Relaxed structures from a DFT study of the reaction SiCl3* + H* → SiCl2* + HCl(g) (elimination from an adsorbed fragment; the group's Cl leaves with the other site's H, and its Si atom bonds to that site) at neighbouring atoms of two dimers in one row (Ge-SiCl3 and Ge-H) on otherwise H-covered Si(001)-2×1

They can include metastable forms and reference structures, such as a clean host or a free molecule. Learned potentials proposed many of the starting structures, and made any amorphous part.

A slab (Cl3Ge2H47Si111), relaxed in r2SCAN+rVV10 with the first 64 atoms held:
163
Lattice="15.3748 0 0 0 15.3748 0 0 0 25" pbc="T T F"
H 1.922 0.789 6
H 5.766 0.789 6
H 9.609 0.789 6
H 13.453 0.789 6
H 1.922 3.055 6
H 5.766 3.055 6
H 9.609 3.055 6
H 13.453 3.055 6
H 1.922 4.633 6
H 5.766 4.633 6
H 9.609 4.633 6
H 13.453 4.633 6
H 1.922 6.899 6
H 5.766 6.899 6
H 9.609 6.899 6
H 13.453 6.899 6
H 1.922 8.476 6
H 5.766 8.476 6
H 9.609 8.476 6
H 13.453 8.476 6
H 1.922 10.742 6
H 5.766 10.742 6
H 9.609 10.742 6
H 13.453 10.742 6
H 1.922 12.32 6
H 5.766 12.32 6
H 9.609 12.32 6
H 13.453 12.32 6
H 1.922 14.586 6
H 5.766 14.586 6
H 9.609 14.586 6
H 13.453 14.586 6
Si 1.922 1.922 6.968
Si 5.766 1.922 6.968
Si 9.609 1.922 6.968
Si 13.453 1.922 6.968
Si 1.922 5.766 6.968
Si 5.766 5.766 6.968
Si 9.609 5.766 6.968
Si 13.453 5.766 6.968
Si 1.922 9.609 6.968
Si 5.766 9.609 6.968
Si 9.609 9.609 6.968
Si 13.453 9.609 6.968
Si 1.922 13.453 6.968
Si 5.766 13.453 6.968
Si 9.609 13.453 6.968
Si 13.453 13.453 6.968
Si 0 1.922 8.327
Si 3.844 1.922 8.327
Si 7.687 1.922 8.327
Si 11.531 1.922 8.327
Si 0 5.766 8.327
Si 3.844 5.766 8.327
Si 7.687 5.766 8.327
Si 11.531 5.766 8.327
Si 0 9.609 8.327
Si 3.844 9.609 8.327
Si 7.687 9.609 8.327
Si 11.531 9.609 8.327
Si 0 13.453 8.327
Si 3.844 13.453 8.327
Si 7.687 13.453 8.327
Si 11.531 13.453 8.327
Si 3.876 0 9.683
Si 7.655 0 9.684
Si 11.569 0 9.68
Si 15.345 0 9.682
Si 3.874 3.843 9.683
Si 7.654 3.844 9.685
Si 11.566 3.843 9.681
Si 15.343 3.844 9.684
Si 3.876 7.687 9.686
Si 7.653 7.688 9.686
Si 11.561 7.687 9.686
Si 15.343 7.687 9.684
Si 3.875 11.531 9.684
Si 7.654 11.53 9.686
Si 11.563 11.531 9.684
Si 15.342 11.531 9.684
Si 1.924 0 10.959
Si 9.615 0 10.951
Si 1.922 3.844 10.959
Si 9.612 3.843 10.955
Si 1.922 7.687 10.962
Si 9.606 7.688 10.963
Si 1.922 11.53 10.96
Si 9.61 11.533 10.96
Si 5.764 0.001 11.123
Si 13.457 0.001 11.121
Si 5.762 3.842 11.124
Si 13.452 3.843 11.124
Si 5.764 7.686 11.13
Si 13.452 7.686 11.124
Si 5.763 11.532 11.127
Si 13.451 11.532 11.125
Si 1.924 1.922 12.275
Si 9.615 1.919 12.266
Si 1.922 5.764 12.278
Si 9.608 5.762 12.275
Si 1.921 9.609 12.278
Si 9.607 9.612 12.28
Si 1.923 13.453 12.275
Si 9.614 13.458 12.271
Si 5.764 1.922 12.526
Si 13.457 1.92 12.524
Si 5.753 5.761 12.531
Si 13.45 5.764 12.525
Si 5.751 9.61 12.532
Si 13.45 9.608 12.524
Si 5.762 13.456 12.527
Si 13.457 13.457 12.523
Si 0.111 1.921 13.767
Si 3.734 1.923 13.771
Si 7.801 1.919 13.754
Si 11.427 1.919 13.761
Si 7.788 5.721 13.755
Si 0.104 5.762 13.765
Si 3.728 5.767 13.782
Si 11.421 5.762 13.77
Si 0.103 9.611 13.765
Si 3.727 9.607 13.783
Si 7.785 9.628 13.756
Si 11.423 9.61 13.773
Si 0.11 13.454 13.767
Si 3.733 13.452 13.771
Si 7.798 13.484 13.753
Si 11.429 13.46 13.763
Si 0.718 0 14.987
Si 3.126 0 14.989
Si 8.407 0.012 14.984
Si 10.815 0.003 14.986
Si 0.714 3.843 14.989
Si 3.123 3.842 14.995
Si 8.415 3.819 14.987
Si 10.82 3.836 14.985
Si 0.7 7.687 14.982
Si 3.105 7.686 14.998
Ge 8.39 7.676 14.997
Si 10.843 7.685 15.003
Si 0.713 11.532 14.988
Si 3.122 11.533 14.994
Si 10.853 11.54 14.991
Ge 8.411 11.557 15.024
H 0.18 0 16.38
H 3.661 0.001 16.383
H 7.865 0.009 16.375
H 11.352 0.005 16.379
H 0.173 3.841 16.38
H 3.653 3.836 16.39
H 7.894 3.791 16.382
H 11.355 3.836 16.378
H 0.16 7.687 16.374
H 3.604 7.685 16.401
H 11.364 7.683 16.4
H 0.173 11.533 16.379
H 3.652 11.539 16.39
H 11.398 11.54 16.38
H 7.875 11.587 16.458
Si 7.318 7.68 17.113
Cl 6.109 6.034 17.328
Cl 6.092 9.316 17.314
Cl 8.647 7.695 18.668

A slab (Cl2Ge2H46Si111), relaxed in r2SCAN+rVV10 with the first 64 atoms held:
161
Lattice="15.3748 0 0 0 15.3748 0 0 0 25" pbc="T T F"
H 1.922 0.789 6
H 5.766 0.789 6
H 9.609 0.789 6
H 13.453 0.789 6
H 1.922 3.055 6
H 5.766 3.055 6
H 9.609 3.055 6
H 13.453 3.055 6
H 1.922 4.633 6
H 5.766 4.633 6
H 9.609 4.633 6
H 13.453 4.633 6
H 1.922 6.899 6
H 5.766 6.899 6
H 9.609 6.899 6
H 13.453 6.899 6
H 1.922 8.476 6
H 5.766 8.476 6
H 9.609 8.476 6
H 13.453 8.476 6
H 1.922 10.742 6
H 5.766 10.742 6
H 9.609 10.742 6
H 13.453 10.742 6
H 1.922 12.32 6
H 5.766 12.32 6
H 9.609 12.32 6
H 13.453 12.32 6
H 1.922 14.586 6
H 5.766 14.586 6
H 9.609 14.586 6
H 13.453 14.586 6
Si 1.922 1.922 6.968
Si 5.766 1.922 6.968
Si 9.609 1.922 6.968
Si 13.453 1.922 6.968
Si 1.922 5.766 6.968
Si 5.766 5.766 6.968
Si 9.609 5.766 6.968
Si 13.453 5.766 6.968
Si 1.922 9.609 6.968
Si 5.766 9.609 6.968
Si 9.609 9.609 6.968
Si 13.453 9.609 6.968
Si 1.922 13.453 6.968
Si 5.766 13.453 6.968
Si 9.609 13.453 6.968
Si 13.453 13.453 6.968
Si 0 1.922 8.327
Si 3.844 1.922 8.327
Si 7.687 1.922 8.327
Si 11.531 1.922 8.327
Si 0 5.766 8.327
Si 3.844 5.766 8.327
Si 7.687 5.766 8.327
Si 11.531 5.766 8.327
Si 0 9.609 8.327
Si 3.844 9.609 8.327
Si 7.687 9.609 8.327
Si 11.531 9.609 8.327
Si 0 13.453 8.327
Si 3.844 13.453 8.327
Si 7.687 13.453 8.327
Si 11.531 13.453 8.327
Si 15.336 0 9.684
Si 3.879 3.847 9.69
Si 7.652 3.845 9.693
Si 11.545 3.85 9.697
Si 15.336 3.844 9.685
Si 3.873 7.681 9.679
Si 7.654 7.684 9.681
Si 11.581 7.674 9.669
Si 15.351 7.686 9.681
Si 3.875 11.537 9.677
Si 7.656 11.534 9.681
Si 11.58 11.545 9.668
Si 15.352 11.534 9.681
Si 3.878 15.372 9.691
Si 7.651 15.372 9.693
Si 11.546 15.37 9.697
Si 9.627 7.654 10.925
Si 9.628 11.564 10.925
Si 1.917 0.001 10.957
Si 1.918 3.844 10.957
Si 9.59 3.859 10.993
Si 1.927 7.688 10.959
Si 1.927 11.532 10.96
Si 9.59 15.358 10.995
Si 13.444 0.002 11.126
Si 5.77 3.849 11.144
Si 13.444 3.843 11.127
Si 5.758 7.673 11.116
Si 13.463 7.678 11.114
Si 5.759 11.545 11.115
Si 13.463 11.542 11.113
Si 5.769 15.368 11.146
Si 9.704 9.608 12.148
Si 1.916 1.922 12.273
Si 9.598 1.922 12.29
Si 1.912 5.764 12.272
Si 9.572 5.793 12.332
Si 1.946 9.609 12.277
Si 9.574 13.425 12.333
Si 1.912 13.454 12.272
Si 5.76 1.922 12.54
Si 13.444 1.922 12.53
Si 13.441 5.763 12.528
Si 5.744 9.609 12.476
Si 13.49 9.61 12.487
Si 13.442 13.455 12.526
Si 5.763 5.776 12.56
Si 5.762 13.44 12.56
Si 7.856 9.609 13.503
Si 0.12 9.61 13.749
Si 11.466 9.609 13.7
Si 0.101 1.921 13.766
Si 3.723 1.922 13.772
Si 7.789 1.922 13.784
Si 11.413 1.922 13.779
Si 0.098 5.765 13.764
Si 3.717 5.766 13.77
Si 11.416 5.77 13.786
Si 3.75 9.609 13.791
Si 11.417 13.446 13.783
Si 0.099 13.454 13.763
Si 3.716 13.452 13.77
Si 7.763 5.791 13.875
Si 7.764 13.427 13.876
Si 0.706 0 14.987
Si 3.114 0 14.991
Si 8.399 0.009 15.029
Si 0.706 3.844 14.988
Si 3.114 3.844 14.992
Si 8.399 3.834 15.029
Si 10.81 3.844 15.005
Si 0.704 7.689 14.977
Si 3.11 7.683 14.994
Si 10.868 7.732 14.964
Ge 8.423 7.849 15.021
Ge 8.425 11.369 15.023
Si 0.705 11.53 14.977
Si 3.109 11.535 14.994
Si 10.87 11.485 14.964
Si 10.811 15.372 15.003
H 0.168 -0.001 16.38
H 11.355 0.005 16.393
H 7.883 0.051 16.429
H 0.169 3.846 16.38
H 3.651 3.847 16.385
H 7.883 3.792 16.429
H 11.353 3.839 16.396
H 0.163 7.698 16.368
H 3.614 7.653 16.396
H 11.412 7.775 16.353
H 11.416 11.441 16.352
H 0.163 11.52 16.368
H 3.614 11.564 16.395
H 3.648 15.373 16.385
Si 7.856 9.606 16.63
Cl 5.841 9.612 17.079
Cl 8.893 9.612 18.414
